Relaxed structures: Fm-3m HfN(100) on Pnma YScO3(001)

9 cells of HfN(100) on 2 of YScO3(001), with [02-1] along [110]; the film is strained by +2.0% and −3.6% in the plane and +0.4% along its normal. The learned potential PET-MAD placed the film on the substrate, for up to three pairs of terminations. DFT then relaxed up to 6 Å on each side of the interface, with the rest of the substrate held and the rest of the film rigid, and the same atoms of each slab alone.

The interface (54 Hf, 54 N, 84 O, 28 Sc and 28 Y atoms), relaxed in r2SCAN+rVV10:
248
Lattice="5.7148 7.8883 0 -5.7148 7.8883 0 0 0 44.8" pbc="T T F"
O 2.09 3.762 6.745
O -3.622 8.069 6.749
O 2.092 8.069 6.749
O 2.09 11.65 6.745
O 0.326 5.915 7.014
O 0.326 13.804 7.014
Sc 0.224 3.983 7.53
Y -3.105 5.919 7.517
Y 2.609 5.918 7.517
Sc -5.49 7.848 7.535
Sc 0.224 7.848 7.535
Y -2.638 9.862 7.486
Y 3.076 9.862 7.486
Sc 0.224 11.872 7.53
O -0.369 1.972 7.781
O -0.369 9.86 7.781
O -1.653 4.486 8.602
O -1.648 7.343 8.604
O 4.067 7.343 8.604
O -1.653 12.374 8.602
O 1.082 4.363 9.292
O -4.629 7.458 9.292
O 1.086 7.458 9.292
O 1.082 12.252 9.292
O -3.183 9.86 9.56
O 2.532 9.86 9.56
Y -0.357 5.912 10.071
Y -0.357 13.8 10.071
Sc -2.815 3.961 10.237
Sc -2.813 7.87 10.238
Sc 2.902 7.87 10.238
Sc -2.815 11.849 10.237
Y 0.382 1.973 10.348
Y 0.382 9.862 10.348
O -2.518 5.916 10.938
O 3.196 5.916 10.938
O -1.103 3.376 11.277
O -1.103 8.46 11.277
O 4.611 8.46 11.277
O -1.103 11.264 11.277
O 1.756 3.413 11.909
O -3.959 8.42 11.909
O 1.756 8.42 11.909
O 1.756 11.301 11.909
O 0.326 5.916 12.233
O 0.326 13.805 12.233
Y -2.494 9.86 12.832
Y 3.221 9.86 12.832
Sc 0 0 12.935
Sc 0 3.944 12.935
Sc 0 7.888 12.935
Sc 0 11.832 12.935
Y -3.221 5.916 13.037
Y 2.494 5.916 13.037
O -0.326 1.972 13.637
O -0.326 9.86 13.637
O -1.756 4.476 13.96
O -1.756 7.357 13.96
O 3.959 7.357 13.96
O -1.756 12.364 13.96
O 1.102 4.476 14.618
O -4.613 7.357 14.618
O 1.102 7.357 14.618
O 1.102 12.364 14.618
O -3.183 9.86 14.941
O 2.531 9.86 14.941
Y -0.364 5.916 15.541
Y -0.364 13.805 15.541
Sc -2.857 3.944 15.643
Sc 2.857 3.944 15.643
Sc -2.857 7.888 15.643
Sc 2.857 7.888 15.643
Y 0.364 1.972 15.746
Y 0.364 9.86 15.746
O -2.531 5.916 16.345
O 3.183 5.916 16.345
O -1.102 3.413 16.668
O -1.102 8.42 16.668
O 4.613 8.42 16.668
O -1.102 11.301 16.668
O 1.756 3.413 17.326
O -3.959 8.42 17.326
O 1.756 8.42 17.326
O 1.756 11.301 17.326
O 0.326 5.916 17.649
O 0.326 13.805 17.649
Y -2.494 9.86 18.249
Y 3.221 9.86 18.249
Sc 0 0 18.352
Sc 0 3.944 18.352
Sc 0 7.888 18.352
Sc 0 11.832 18.352
Y -3.221 5.916 18.454
Y 2.494 5.916 18.454
O -0.326 1.972 19.054
O -0.326 9.86 19.054
O -1.756 4.476 19.377
O -1.756 7.357 19.377
O 3.959 7.357 19.377
O -1.756 12.364 19.377
O 1.085 4.469 20.029
O 1.115 7.291 19.977
O -4.569 7.377 20.011
O 1.12 12.419 19.987
O 2.546 9.834 20.328
O -3.161 9.868 20.396
Y -0.451 5.932 20.851
Y -0.383 13.872 20.869
Sc 2.829 3.963 21.058
Sc -2.863 7.912 21.09
Sc 2.844 7.876 21.076
Sc 2.826 11.792 21.094
Y 0.308 2.033 21.176
Y 0.305 9.773 21.179
O -2.519 5.905 21.754
O 3.109 5.873 21.837
O 4.707 8.224 21.992
O -1.005 8.1 22.125
O -1.101 3.45 22.163
O -1.183 11.186 22.239
O 1.529 8.432 22.506
O 1.582 11.146 22.533
O 1.569 3.571 22.721
O -3.987 8.591 22.776
O 0.487 13.799 22.891
Sc -5.582 7.769 23.637
Sc 0.138 11.988 23.673
Y -2.577 10.127 23.782
Y 2.268 5.473 23.941
Y 2.684 9.736 23.933
Y -2.687 6.175 23.961
Sc 0.114 7.977 23.995
Sc -0.32 3.592 24.106
O -0.111 5.792 24.337
O -0.819 1.561 24.537
O -2.456 4.02 24.596
O 0.386 9.986 24.588
O -1.652 12.374 24.614
O 2.196 7.568 24.679
O -1.878 8.182 24.65
N 2.677 9.691 26.646
Hf -0.776 1.346 26.652
Hf 1.724 3.096 26.747
N -0.484 3.557 26.665
Hf -2.717 3.984 26.657
N 2.049 5.309 26.681
Hf -0.167 5.742 26.677
N -2.396 6.15 26.679
Hf -4.668 6.602 26.707
N 4.583 7.039 26.688
Hf 2.392 7.489 26.707
N 0.132 7.91 26.719
Hf -2.125 8.334 26.697
Hf 0.416 10.104 26.689
N -1.788 10.51 26.735
N 0.757 12.281 26.671
Hf -1.45 12.719 26.665
N -4.312 8.803 26.754
N -0.819 1.348 28.883
N 1.723 3.101 28.927
N -2.731 3.975 28.89
N -0.174 5.726 28.868
N -4.621 6.596 28.91
N 2.358 7.493 28.923
N -2.096 8.35 28.912
N 0.457 10.101 28.905
N -1.454 12.734 28.891
Hf -0.5 3.541 28.999
Hf 2.051 5.298 29.009
Hf -2.405 6.156 29.002
Hf 4.591 7.04 29.02
Hf 0.129 7.915 29.016
Hf -4.319 8.792 29.023
Hf 2.683 9.68 29.005
Hf -1.776 10.536 29.027
Hf 0.759 12.299 29.01
Hf -0.824 1.347 31.182
Hf 1.716 3.102 31.194
Hf -2.714 3.973 31.183
Hf -0.185 5.728 31.177
Hf -4.627 6.602 31.192
Hf 2.354 7.479 31.188
Hf -2.073 8.35 31.199
Hf 0.45 10.111 31.184
Hf -1.45 12.736 31.186
N -0.497 3.534 31.285
N 2.041 5.287 31.29
N -2.414 6.166 31.288
N 4.574 7.044 31.299
N 0.144 7.92 31.291
N -4.306 8.793 31.302
N 2.671 9.67 31.283
N -1.775 10.549 31.301
N 0.779 12.298 31.291
N -0.817 1.344 33.497
N 1.723 3.097 33.497
Hf -0.5 3.535 33.497
N -2.722 3.973 33.497
Hf 2.04 5.288 33.497
N -0.182 5.726 33.497
Hf -2.405 6.165 33.497
N -4.627 6.603 33.497
Hf 4.58 7.041 33.497
N 2.358 7.479 33.497
Hf 0.135 7.918 33.497
N -2.087 8.356 33.497
Hf -4.309 8.794 33.497
Hf 2.675 9.671 33.497
N 0.453 10.109 33.497
Hf -1.77 10.547 33.497
Hf 0.77 12.3 33.497
N -1.452 12.738 33.497
Hf -0.816 1.343 35.752
Hf 1.724 3.096 35.752
N -0.498 3.534 35.772
Hf -2.721 3.972 35.752
N 2.042 5.287 35.772
Hf -0.181 5.725 35.752
N -2.403 6.164 35.772
Hf -4.626 6.602 35.752
N 4.582 7.04 35.772
Hf 2.359 7.478 35.752
N 0.137 7.917 35.772
Hf -2.086 8.355 35.752
N -4.308 8.793 35.772
N 2.677 9.67 35.772
Hf 0.454 10.108 35.752
N -1.768 10.546 35.772
N 0.772 12.299 35.772
Hf -1.451 12.737 35.752
Hf -0.495 3.536 37.917
Hf 2.045 5.289 37.917
Hf -2.4 6.165 37.917
Hf 4.585 7.042 37.917
Hf 0.14 7.918 37.917
Hf -4.305 8.794 37.917
Hf 2.679 9.671 37.917
Hf -1.765 10.547 37.917
Hf 0.775 12.301 37.917
N -0.813 1.344 38.123
N 1.727 3.096 38.123
N -2.718 3.973 38.123
N -0.178 5.726 38.123
N -4.623 6.602 38.123
N 2.362 7.479 38.123
N -2.083 8.355 38.123
N 0.457 10.108 38.123
N -1.448 12.738 38.123

The strained slab of Fm-3m HfN(100) alone (54 Hf and 54 N atoms), relaxed in r2SCAN+rVV10:
108
Lattice="5.7148 7.8883 0 -5.7148 7.8883 0 0 0 25.6" pbc="T T F"
N -0.51 3.53 7.084
N 2.03 5.283 7.084
N -2.415 6.16 7.084
N 4.57 7.036 7.084
N 0.125 7.913 7.084
N -4.32 8.789 7.084
N 2.665 9.666 7.084
N -1.78 10.542 7.084
N 0.76 12.295 7.084
Hf -0.828 1.339 7.252
Hf 1.712 3.092 7.251
Hf -2.733 3.969 7.251
Hf -0.193 5.722 7.251
Hf -4.638 6.598 7.251
Hf 2.347 7.475 7.251
Hf -2.098 8.351 7.251
Hf 0.442 10.104 7.251
Hf -1.463 12.733 7.251
N -0.827 1.339 9.347
N 1.712 3.092 9.347
N -2.733 3.969 9.346
N -0.193 5.722 9.347
N -4.638 6.598 9.347
N 2.347 7.475 9.347
N -2.097 8.351 9.346
N 0.442 10.104 9.347
N -1.462 12.733 9.347
Hf -0.51 3.531 9.466
Hf 2.03 5.283 9.466
Hf -2.415 6.16 9.466
Hf 4.569 7.037 9.466
Hf 0.125 7.913 9.466
Hf -4.32 8.789 9.466
Hf 2.665 9.666 9.466
Hf -1.781 10.543 9.466
Hf 0.76 12.295 9.466
Hf -0.828 1.339 11.616
Hf 1.713 3.092 11.616
Hf -2.732 3.969 11.616
Hf -0.193 5.722 11.616
Hf -4.637 6.598 11.616
Hf 2.348 7.475 11.616
Hf -2.098 8.351 11.616
Hf 0.443 10.104 11.616
Hf -1.463 12.734 11.616
N -0.51 3.53 11.736
N 2.03 5.284 11.736
N -2.415 6.16 11.736
N 4.57 7.036 11.736
N 0.125 7.913 11.736
N -4.32 8.789 11.736
N 2.665 9.666 11.736
N -1.78 10.542 11.736
N 0.76 12.295 11.736
N -0.827 1.339 13.927
N 1.713 3.092 13.927
Hf -0.51 3.53 13.927
N -2.732 3.969 13.927
Hf 2.03 5.284 13.927
N -0.192 5.722 13.927
Hf -2.415 6.16 13.927
N -4.637 6.598 13.927
Hf 4.57 7.036 13.927
N 2.348 7.475 13.927
Hf 0.125 7.913 13.927
N -2.097 8.351 13.927
Hf -4.32 8.789 13.927
Hf 2.665 9.666 13.927
N 0.443 10.104 13.927
Hf -1.78 10.542 13.927
Hf 0.76 12.295 13.927
N -1.462 12.734 13.927
Hf -0.826 1.338 16.181
Hf 1.714 3.091 16.181
N -0.508 3.53 16.201
Hf -2.731 3.968 16.181
N 2.032 5.283 16.201
Hf -0.191 5.721 16.181
N -2.413 6.159 16.201
Hf -4.636 6.597 16.181
N 4.572 7.036 16.201
Hf 2.349 7.473 16.181
N 0.127 7.912 16.201
Hf -2.096 8.35 16.181
N -4.318 8.789 16.201
N 2.667 9.665 16.201
Hf 0.444 10.103 16.181
N -1.778 10.541 16.201
N 0.762 12.294 16.201
Hf -1.461 12.732 16.181
Hf -0.506 3.531 18.347
Hf 2.034 5.284 18.347
Hf -2.411 6.16 18.347
Hf 4.574 7.037 18.347
Hf 0.129 7.913 18.347
Hf -4.316 8.79 18.347
Hf 2.669 9.666 18.347
Hf -1.776 10.543 18.347
Hf 0.764 12.296 18.347
N -0.823 1.339 18.552
N 1.717 3.092 18.552
N -2.728 3.968 18.552
N -0.188 5.721 18.552
N -4.633 6.598 18.552
N 2.352 7.474 18.552
N -2.093 8.351 18.552
N 0.447 10.104 18.552
N -1.458 12.733 18.552
